Relaxed structures: I41/a ZrGeO4(001) on Aea2 Si2CN4(100)

3 cells of ZrGeO4(001) on 2 of Si2CN4(100), with [100] along [001]; the film is strained by −0.7% and −4.6% in the plane and +2.6% along its normal. The learned potential PET-MAD placed the film on the substrate, for up to three pairs of terminations. DFT then relaxed up to 6 Å on each side of the interface, with the rest of the substrate held and the rest of the film rigid, and the same atoms of each slab alone.

The strained slab of I41/a ZrGeO4(001) alone (21 Ge, 84 O and 21 Zr atoms), relaxed in r2SCAN+rVV10:
126
Lattice="4.8351 0 0 0 13.9368 0 0 0 32" pbc="T T F"
O 2.508 1.057 6.948
O 0.133 3.709 6.949
O 2.508 5.703 6.949
O 0.133 8.354 6.949
O 2.508 10.348 6.949
O 0.133 13 6.949
Ge 3.738 0.06 7.713
Ge 3.738 4.706 7.713
Ge 3.738 9.351 7.713
Zr 1.32 2.383 7.95
Zr 1.321 7.028 7.95
Zr 1.32 11.674 7.95
O 4.608 1.246 8.703
O 2.868 3.52 8.703
O 4.609 5.891 8.703
O 2.868 8.166 8.703
O 4.608 10.537 8.703
O 2.868 12.811 8.703
O 2.159 1.319 9.723
O 0.481 3.447 9.722
O 2.16 5.964 9.722
O 0.481 8.093 9.722
O 2.16 10.61 9.722
O 0.481 12.739 9.722
Ge 1.32 0.06 10.6
Zr 3.738 2.383 10.557
Ge 1.321 4.705 10.6
Zr 3.738 7.028 10.557
Ge 1.321 9.351 10.6
Zr 3.738 11.674 10.557
O 0.031 0.877 11.46
O 2.61 3.888 11.46
O 0.031 5.522 11.46
O 2.61 8.534 11.46
O 0.031 10.168 11.46
O 2.61 13.18 11.46
O 2.607 1.574 12.397
O 0.033 3.191 12.397
O 2.607 6.22 12.397
O 0.033 7.836 12.397
O 2.607 10.865 12.397
O 0.033 12.482 12.397
Zr 3.738 0.061 13.298
Ge 1.32 2.383 13.272
Zr 3.738 4.706 13.298
Ge 1.32 7.028 13.272
Zr 3.738 9.352 13.298
Ge 1.32 11.674 13.272
O 0.474 1.149 14.181
O 2.163 3.62 14.179
O 0.474 5.794 14.181
O 2.163 8.266 14.179
O 0.474 10.44 14.181
O 2.163 12.911 14.179
O 2.893 1.147 15.101
O 4.579 3.621 15.101
O 2.893 5.793 15.101
O 4.579 8.266 15.101
O 2.893 10.438 15.101
O 4.579 12.912 15.101
Zr 1.319 0.058 15.982
Ge 3.738 2.382 16.008
Zr 1.319 4.704 15.982
Ge 3.738 7.028 16.008
Zr 1.319 9.35 15.982
Ge 3.738 11.674 16.008
O 0.19 1.574 16.882
O 2.453 3.191 16.883
O 0.19 6.22 16.882
O 2.453 7.836 16.883
O 0.19 10.865 16.882
O 2.453 12.482 16.883
O 2.451 0.868 17.81
O 0.189 3.897 17.809
O 2.451 5.513 17.81
O 0.189 8.542 17.809
O 2.451 10.159 17.81
O 0.189 13.188 17.809
Ge 3.738 0.06 18.684
Zr 1.321 2.383 18.71
Ge 3.738 4.705 18.684
Zr 1.321 7.029 18.71
Ge 3.738 9.351 18.684
Zr 1.321 11.675 18.71
O 4.581 1.297 19.591
O 2.892 3.472 19.593
O 4.581 5.943 19.591
O 2.892 8.117 19.593
O 4.581 10.588 19.591
O 2.892 12.763 19.593
O 2.158 1.303 20.528
O 0.479 3.462 20.528
O 2.158 5.949 20.528
O 0.479 8.107 20.528
O 2.158 10.594 20.528
O 0.479 12.753 20.528
Ge 1.318 0.06 21.436
Zr 3.735 2.383 21.389
Ge 1.318 4.705 21.436
Zr 3.735 7.029 21.389
Ge 1.318 9.351 21.436
Zr 3.735 11.674 21.389
O 0.009 0.882 22.259
O 2.629 3.886 22.261
O 0.009 5.527 22.259
O 2.629 8.531 22.261
O 0.009 10.173 22.259
O 2.629 13.177 22.261
O 2.532 1.527 23.293
O 0.109 3.241 23.294
O 2.532 6.172 23.293
O 0.109 7.887 23.294
O 2.532 10.818 23.293
O 0.109 12.532 23.294
Zr 3.737 0.061 24.049
Zr 3.737 4.707 24.049
Zr 3.737 9.352 24.049
Ge 1.32 2.383 24.268
Ge 1.32 7.029 24.268
Ge 1.32 11.674 24.268
O 0.27 1.199 25.046
O 2.37 3.566 25.047
O 0.27 5.845 25.046
O 2.37 8.211 25.047
O 0.27 10.49 25.046
O 2.37 12.857 25.047
